Relaxed structures from a DFT study of HCl adsorbed on chlorinated rutile TiO2(110), with 2.6 terminal Cl and 2.6 bridging Cl per nm²

They can include metastable forms and reference structures, such as a clean host or a free molecule. Learned potentials proposed many of the starting structures, and made any amorphous part.

A slab (Cl7H13O75Ti36), relaxed in r2SCAN+rVV10 with the first 54 atoms held:
131
Lattice="10.9719 0 0 3.3121 10.4601 0 0 0 28" pbc="T T F"
H 0.694 0.504 5
H 3.074 2.247 5
H 5.455 3.991 5
H 7.835 5.734 5
H 10.216 7.477 5
H 12.597 9.221 5
H 6.2 1.511 5.433
O 2.484 1.582 5.391
O 4.865 3.325 5.391
H 8.581 3.255 5.433
H 10.962 4.998 5.433
O 7.245 5.068 5.391
H 2.371 6.741 5.433
O 9.626 6.812 5.391
H 4.751 8.485 5.433
O 12.007 8.555 5.391
H 7.132 10.228 5.433
O 3.415 10.299 5.391
O 6.676 0.872 6.001
O 9.057 2.615 6.001
O 11.438 4.358 6.001
O 2.846 6.102 6.001
O 5.227 7.845 6.001
O 7.608 9.588 6.001
Ti 0 0 7.27
Ti 5.486 0 7.27
O 9.032 0.152 7.27
O 4.321 1.591 7.27
Ti 2.381 1.743 7.27
Ti 7.867 1.743 7.27
O 11.413 1.895 7.27
O 6.701 3.335 7.27
Ti 4.761 3.487 7.27
Ti 10.247 3.487 7.27
O 2.821 3.639 7.27
O 9.082 5.078 7.27
Ti 1.656 5.23 7.27
Ti 7.142 5.23 7.27
O 5.202 5.382 7.27
O 11.463 6.821 7.27
Ti 4.037 6.973 7.27
Ti 9.523 6.973 7.27
O 7.583 7.125 7.27
O 2.871 8.565 7.27
Ti 6.417 8.717 7.27
Ti 11.903 8.717 7.27
O 9.963 8.869 7.27
O 5.252 10.308 7.27
O 6.676 0.872 8.538
O 9.057 2.615 8.538
O 11.438 4.358 8.538
O 2.846 6.102 8.538
O 5.227 7.845 8.538
O 7.608 9.588 8.538
O 2.42 1.745 9.296
O 4.764 3.456 9.293
O 7.165 5.218 9.274
O 9.556 6.975 9.296
O 11.903 8.698 9.289
O 3.336 10.454 9.269
Ti 8.357 6.109 10.445
Ti 13.105 9.568 10.392
O 8.629 0.709 10.529
Ti 1.291 0.918 10.478
O 10.998 2.451 10.529
O 7.137 2.751 10.544
O 2.418 4.202 10.539
Ti 5.899 4.3 10.459
O 9.504 4.492 10.542
O 4.801 5.945 10.522
O 11.892 6.247 10.54
O 7.186 7.686 10.527
O 3.299 7.992 10.533
O 9.568 9.435 10.547
Ti 7.615 9.582 10.532
O 5.689 9.731 10.537
Ti 6.693 0.852 10.572
O 4.766 1.008 10.572
Ti 9.073 2.616 10.553
Ti 11.462 4.344 10.595
Ti 2.862 6.091 10.557
Ti 5.236 7.832 10.65
Ti 10.707 7.802 10.626
Ti 3.593 2.613 10.728
O 2.379 1.719 11.837
O 4.8 3.499 11.834
O 7.165 5.22 11.767
O 9.529 6.963 11.835
O 11.929 8.722 11.835
O 3.31 10.452 11.765
O 11.465 4.352 12.498
O 2.859 6.093 12.493
O 5.24 7.834 12.536
O 7.615 9.564 12.505
O 6.718 0.87 12.579
O 9.065 2.587 12.562
Ti 7.151 5.221 13.535
Ti 3.339 10.452 13.531
Ti 7.888 1.757 13.69
Ti 11.908 8.733 13.707
O 11.415 1.861 13.82
O 6.747 3.342 13.843
O 9.078 5.063 13.814
O 5.258 5.391 13.794
O 11.463 6.84 13.843
Ti 3.94 6.899 13.807
O 7.574 7.078 13.819
O 2.901 8.589 13.822
Ti 6.482 8.727 13.816
O 9.997 8.857 13.843
O 5.227 10.273 13.809
O 9.074 0.149 13.867
O 4.341 1.597 13.868
O 2.855 3.594 13.865
Ti 10.406 3.563 13.86
Ti 9.548 6.936 13.876
Ti 8.694 10.396 13.885
Ti 2.385 1.714 14.043
Ti 4.781 3.508 14.034
Ti 1.704 5.218 13.954
O 11.476 4.366 15.029
O 2.874 6.093 15.011
O 7.591 9.556 14.997
Cl 6.658 0.816 15.646
Cl 9.115 2.643 15.645
Cl 5.238 7.824 15.66
Cl 2.256 1.591 16.245
Cl 4.884 3.689 16.237
Cl 9.434 6.918 16.225
Cl 12.11 8.633 16.312
H 10.948 7.893 16.411

A slab (Cl7H13O75Ti36), relaxed in r2SCAN+rVV10 with the first 54 atoms held:
131
Lattice="10.9719 0 0 3.3121 10.4601 0 0 0 28" pbc="T T F"
H 0.694 0.504 5
H 3.074 2.247 5
H 5.455 3.991 5
H 7.835 5.734 5
H 10.216 7.477 5
H 12.597 9.221 5
H 6.2 1.511 5.433
O 2.484 1.582 5.391
O 4.865 3.325 5.391
H 8.581 3.255 5.433
H 10.962 4.998 5.433
O 7.245 5.068 5.391
H 2.371 6.741 5.433
O 9.626 6.812 5.391
H 4.751 8.485 5.433
O 12.007 8.555 5.391
H 7.132 10.228 5.433
O 3.415 10.299 5.391
O 6.676 0.872 6.001
O 9.057 2.615 6.001
O 11.438 4.358 6.001
O 2.846 6.102 6.001
O 5.227 7.845 6.001
O 7.608 9.588 6.001
Ti 0 0 7.27
Ti 5.486 0 7.27
O 9.032 0.152 7.27
O 4.321 1.591 7.27
Ti 2.381 1.743 7.27
Ti 7.867 1.743 7.27
O 11.413 1.895 7.27
O 6.701 3.335 7.27
Ti 4.761 3.487 7.27
Ti 10.247 3.487 7.27
O 2.821 3.639 7.27
O 9.082 5.078 7.27
Ti 1.656 5.23 7.27
Ti 7.142 5.23 7.27
O 5.202 5.382 7.27
O 11.463 6.821 7.27
Ti 4.037 6.973 7.27
Ti 9.523 6.973 7.27
O 7.583 7.125 7.27
O 2.871 8.565 7.27
Ti 6.417 8.717 7.27
Ti 11.903 8.717 7.27
O 9.963 8.869 7.27
O 5.252 10.308 7.27
O 6.676 0.872 8.538
O 9.057 2.615 8.538
O 11.438 4.358 8.538
O 2.846 6.102 8.538
O 5.227 7.845 8.538
O 7.608 9.588 8.538
O 2.42 1.742 9.296
O 4.766 3.454 9.293
O 7.165 5.215 9.274
O 9.554 6.971 9.289
O 11.91 8.699 9.28
O 3.341 10.455 9.267
Ti 5.912 4.305 10.445
Ti 13.107 9.564 10.374
O 8.629 0.708 10.527
Ti 1.294 0.925 10.485
O 11.002 2.454 10.531
Ti 9.074 2.616 10.549
O 7.14 2.749 10.548
O 2.418 4.201 10.535
O 9.505 4.487 10.545
O 4.803 5.945 10.518
Ti 2.861 6.088 10.545
Ti 8.369 6.119 10.472
O 11.899 6.247 10.541
O 7.181 7.687 10.525
O 3.299 7.989 10.539
O 9.566 9.436 10.544
Ti 7.613 9.59 10.533
O 5.689 9.73 10.542
Ti 6.701 0.846 10.572
O 4.768 1.008 10.574
Ti 11.464 4.346 10.594
Ti 5.241 7.829 10.635
Ti 10.681 7.787 10.635
Ti 3.603 2.618 10.732
O 10.966 0 11.762
O 2.384 1.724 11.841
O 4.802 3.5 11.836
O 7.161 5.217 11.77
O 9.526 6.958 11.814
O 11.921 8.726 11.825
O 11.472 4.357 12.503
O 2.869 6.068 12.496
O 5.244 7.827 12.537
O 7.621 9.563 12.509
O 6.724 0.862 12.585
O 9.072 2.579 12.568
Ti 7.162 5.22 13.537
Ti 3.336 10.44 13.527
Ti 7.895 1.752 13.696
Ti 11.892 8.725 13.664
O 11.419 1.862 13.82
O 6.754 3.336 13.847
O 9.079 5.059 13.815
O 5.257 5.387 13.802
Ti 3.955 6.9 13.761
O 7.575 7.076 13.821
O 2.909 8.574 13.764
Ti 6.489 8.727 13.82
O 5.229 10.274 13.809
O 9.076 0.133 13.879
O 4.347 1.595 13.876
O 2.862 3.605 13.885
Ti 10.4 3.568 13.853
O 11.465 6.84 13.854
O 9.999 8.849 13.86
Ti 8.693 10.402 13.886
Ti 2.372 1.717 14.045
Ti 4.788 3.503 14.038
Ti 1.696 5.22 13.96
Ti 9.539 6.94 14.049
O 11.477 4.368 15.032
O 2.834 6.168 15.029
O 7.593 9.554 15
Cl 9.123 2.64 15.646
Cl 6.689 0.777 15.659
Cl 5.231 7.822 15.653
H 13.07 7.412 16.016
Cl 2.256 1.59 16.247
Cl 4.898 3.681 16.243
Cl 9.393 6.881 16.253
Cl 12.4 8.51 16.347
